Relaxed point defects in Mn5V3Si16 (P21/m)

Each is one defect in a periodic cell, named by the atoms that it adds and removes. Nearby atoms may have rearranged, and its site needn't be the most stable one. Unless it was free, the lattice is the bulk crystal's, which may come from another functional.

As in place of one V atom (AsMn20Si64V11, net moment 11.2 μB), relaxed in r2SCAN:
96
Lattice="6.1523 -7.4657 -0.0006 6.1523 7.4657 -0.0006 12.3033 0 12.2689" pbc="T T T"
Si 5.371 -4.398 0.748
Si 5.396 0.651 0.749
Si 8.472 3.082 0.75
Si 8.441 -4.388 0.751
Mn 5.391 -1.869 0.763
V 8.453 -1.88 0.77
Si 2.288 0.642 0.752
Si 8.477 0.636 0.756
Si 11.52 0.644 0.754
Si 5.39 3.07 0.75
Mn 5.389 5.588 0.77
V 8.453 5.599 0.76
Mn 6.867 -5.61 2.189
Mn 6.963 1.856 2.197
Si 6.889 -3.104 2.255
Si 9.981 -3.131 2.306
Si 9.998 -0.668 2.289
Si 3.833 -0.639 2.278
Si 6.949 -0.644 2.265
Si 13.064 -0.637 2.276
Mn 3.836 1.853 2.253
Mn 10 1.859 2.277
Si 6.947 4.365 2.25
Si 9.997 4.375 2.277
Si 8.329 -4.449 3.711
Si 11.64 -4.411 3.674
Si 5.453 0.645 3.69
V 5.389 -1.852 3.788
Mn 8.452 -1.906 3.814
V 11.533 -1.905 3.795
Si 11.538 0.645 3.792
Si 8.453 0.666 3.801
Si 14.549 0.656 3.765
Si 8.455 3.064 3.799
Si 11.536 3.078 3.798
Mn 8.427 5.57 3.783
Si 13.08 -3.094 5.349
Si 16.094 -0.698 5.28
Si 6.918 -0.636 5.344
Si 13.059 -0.648 5.342
Si 10.002 4.364 5.346
Si 13.075 4.368 5.341
Si 10.03 -2.959 5.393
Si 9.998 -0.599 5.35
Mn 6.94 1.867 5.385
V 9.996 1.868 5.356
Mn 13.026 1.861 5.383
As 10.185 -5.433 5.665
Si 14.639 -4.356 6.924
Mn 11.555 -1.859 6.908
V 14.62 -1.832 6.895
Mn 17.68 -1.819 6.863
Si 8.479 0.636 6.925
Si 11.516 0.646 6.919
Si 11.513 3.092 6.91
V 14.612 5.579 6.904
Si 14.469 0.628 6.969
Si 17.848 0.608 7.037
Si 14.456 3.117 7.002
Si 11.709 -4.281 7.064
Si 16.166 -0.633 8.437
Mn 16.159 -5.595 8.464
Si 13.13 -3.041 8.53
Si 16.173 -3.035 8.454
Si 10.019 -0.677 8.467
Si 19.265 -0.668 8.516
Si 13.03 -0.647 8.485
V 13.023 1.871 8.493
Mn 16.169 1.873 8.462
V 19.265 1.874 8.503
Si 13.009 4.401 8.483
Si 16.163 4.394 8.465
Si 14.644 -4.371 9.99
Si 17.666 -4.36 9.987
Mn 14.622 -1.85 9.988
Mn 17.689 -1.858 10.022
Mn 20.762 -1.876 9.989
Si 11.52 0.628 9.994
Si 14.607 0.649 9.978
Si 17.696 0.633 9.993
Si 20.787 0.64 9.99
Si 14.6 3.091 9.981
Si 17.698 3.107 9.995
Mn 17.692 5.598 10.033
V 16.158 -5.603 11.496
Mn 19.203 -5.602 11.491
Si 16.158 -3.073 11.501
Si 19.214 -3.074 11.498
Si 13.065 -0.662 11.5
Si 19.23 -0.665 11.504
Si 22.306 -0.665 11.501
Si 16.153 -0.64 11.496
V 16.158 1.866 11.498
Mn 19.23 1.865 11.495
Si 16.154 4.371 11.501
Si 19.23 4.395 11.503

As in place of one Mn atom (AsMn19Si64V12, net moment 10.2 μB), relaxed in r2SCAN:
96
Lattice="6.1523 -7.4657 -0.0006 6.1523 7.4657 -0.0006 12.3033 0 12.2689" pbc="T T T"
Si 8.439 0.644 0.744
Si 5.407 0.658 0.749
Si 5.407 3.075 0.749
Si 8.439 3.089 0.744
Si 5.378 -4.39 0.755
Si 8.478 -4.382 0.758
V 2.301 -1.856 0.76
Mn 5.398 -1.871 0.763
V 8.453 -1.877 0.759
Si 2.325 0.649 0.759
Si 11.53 0.657 0.755
Mn 5.398 5.604 0.763
Mn 6.93 -5.599 2.231
Mn 3.92 1.866 2.245
Mn 6.929 1.866 2.241
Mn 9.937 1.866 2.241
Si 6.943 -3.122 2.287
Si 10.027 -3.09 2.273
Si 9.965 -0.655 2.259
Si 3.875 -0.643 2.274
Si 6.931 -0.643 2.272
Si 13.095 -0.611 2.287
Si 6.931 4.376 2.272
Si 9.965 4.388 2.259
Si 8.54 -4.412 3.734
Si 11.454 0.644 3.657
Si 14.692 0.679 3.733
Si 11.454 3.089 3.657
Si 11.579 -4.378 3.793
V 5.408 -1.889 3.785
Mn 8.468 -1.871 3.79
V 11.56 -1.844 3.784
Si 5.426 0.645 3.794
Si 8.437 0.666 3.805
Si 8.437 3.067 3.805
Mn 8.468 5.604 3.79
V 10.048 -5.599 5.342
Si 10.012 -3.103 5.34
Si 13.086 -0.738 5.348
Si 9.999 -0.642 5.335
Si 16.164 -0.63 5.339
Si 9.999 4.374 5.335
Si 13.086 4.47 5.348
Mn 13.093 -5.599 5.398
Si 13.078 -3.097 5.355
Si 6.925 -0.636 5.356
V 10.018 1.866 5.363
As 12.787 1.866 5.675
Si 11.559 -4.375 6.912
Si 14.599 -4.356 6.921
Mn 11.529 -1.864 6.893
V 14.619 -1.842 6.903
Si 8.447 0.623 6.922
Si 17.712 0.642 6.911
Mn 11.529 5.597 6.893
V 14.619 5.575 6.903
Si 14.77 0.626 6.989
Si 14.77 3.107 6.989
Si 11.33 0.549 7.089
Si 11.33 3.184 7.089
Si 13.066 -0.647 8.447
V 13.052 1.866 8.428
Si 13.066 4.38 8.447
Mn 16.121 -5.599 8.492
Si 13.054 -3.071 8.462
Si 16.095 -3.019 8.534
Si 9.942 -0.713 8.534
Si 16.204 -0.661 8.479
Si 19.207 -0.662 8.462
Mn 16.201 1.866 8.487
V 19.223 1.866 8.469
Si 16.204 4.394 8.479
Si 14.585 -4.374 9.994
Si 17.681 -4.358 9.988
Mn 14.595 -1.851 9.988
Mn 17.692 -1.871 10.025
Mn 20.748 -1.882 9.987
Si 11.529 0.625 9.989
Si 14.617 0.645 9.973
Si 17.706 0.63 9.99
Si 20.737 0.642 9.993
Si 14.617 3.088 9.973
Si 17.706 3.103 9.99
Mn 17.692 5.604 10.025
V 16.151 -5.599 11.49
Si 16.15 -3.08 11.499
Si 19.222 -3.084 11.502
Si 19.219 -0.677 11.501
Si 22.302 -0.653 11.498
Si 13.069 -0.649 11.503
Si 16.163 -0.646 11.495
Mn 13.063 1.866 11.483
V 16.165 1.866 11.488
Mn 19.219 1.866 11.484
Si 16.163 4.379 11.495
Si 19.219 4.41 11.501

As in place of one Si atom (AsMn20Si63V12, net moment 8.7 μB), relaxed in r2SCAN:
96
Lattice="6.1523 -7.4657 -0.0006 6.1523 7.4657 -0.0006 12.3033 0 12.2689" pbc="T T T"
Si 5.386 -4.393 0.766
Si 8.461 -4.381 0.766
Mn 5.393 -1.865 0.78
V 8.456 -1.866 0.77
Si 8.455 0.648 0.767
Si 2.305 0.651 0.769
Si 5.393 0.66 0.767
Si 11.542 0.662 0.766
Si 5.393 3.073 0.767
Si 8.455 3.085 0.769
Mn 5.396 5.602 0.776
V 8.453 5.602 0.772
Mn 6.925 -5.595 2.266
Si 6.925 -3.105 2.277
Si 10.009 -3.083 2.291
Si 3.842 -0.637 2.295
Si 6.927 -0.631 2.294
Si 10.002 -0.639 2.296
Si 13.077 -0.628 2.292
Mn 3.855 1.865 2.286
Mn 6.925 1.868 2.266
Mn 9.992 1.865 2.284
Si 6.925 4.366 2.294
Si 9.99 4.386 2.292
Si 8.488 -4.415 3.78
Si 11.555 -4.383 3.819
V 5.404 -1.869 3.811
Mn 8.463 -1.859 3.806
V 11.551 -1.865 3.807
Si 11.557 0.648 3.823
Si 5.39 0.656 3.81
Si 8.456 0.672 3.812
Si 14.596 0.665 3.824
Si 8.445 3.066 3.82
Si 11.505 3.061 3.769
Mn 8.456 5.602 3.815
V 9.998 -5.597 5.363
Mn 13.074 -5.592 5.389
Si 10.021 -3.099 5.359
Si 13.077 -3.083 5.363
Si 6.923 -0.578 5.365
Si 9.999 -0.635 5.356
Si 13.077 -0.647 5.364
Si 16.151 -0.635 5.358
Mn 13.074 1.848 5.391
V 10.002 1.869 5.361
Si 9.976 4.368 5.356
As 13.074 4.385 5.367
Si 11.54 -4.377 6.908
Si 14.61 -4.365 6.914
Mn 11.536 -1.864 6.88
V 14.609 -1.864 6.908
Si 8.471 0.639 6.923
Si 11.54 0.642 6.903
Si 14.61 0.629 6.909
Si 17.681 0.651 6.915
Si 11.494 3.071 6.947
Mn 11.528 5.607 6.884
V 14.609 5.598 6.901
Si 14.664 3.078 6.963
Mn 16.157 -5.601 8.457
Si 13.061 -3.078 8.45
Si 16.159 -3.055 8.459
Si 10.018 -0.663 8.454
Si 13.06 -0.651 8.452
Si 16.163 -0.664 8.454
Si 19.21 -0.653 8.451
V 13.065 1.87 8.459
Mn 16.165 1.865 8.458
V 19.216 1.867 8.459
Si 13.059 4.387 8.471
Si 16.175 4.413 8.458
Si 14.612 -4.376 9.97
Si 17.685 -4.362 9.979
Mn 14.609 -1.864 9.981
Mn 17.687 -1.865 10.02
Mn 20.766 -1.864 9.977
Si 11.536 0.633 9.977
Si 14.613 0.645 9.971
Si 17.69 0.629 9.978
Si 20.764 0.642 9.97
Si 14.617 3.091 9.971
Si 17.69 3.102 9.975
Mn 17.69 5.602 10.011
V 16.157 -5.598 11.496
Si 16.152 -3.083 11.498
Si 19.225 -3.072 11.5
Si 13.072 -0.657 11.5
Si 19.225 -0.66 11.5
Si 16.154 -0.646 11.498
Si 22.308 -0.646 11.497
Mn 13.066 1.869 11.49
V 16.16 1.868 11.496
Mn 19.219 1.867 11.49
Si 16.158 4.383 11.498
Si 19.224 4.395 11.499
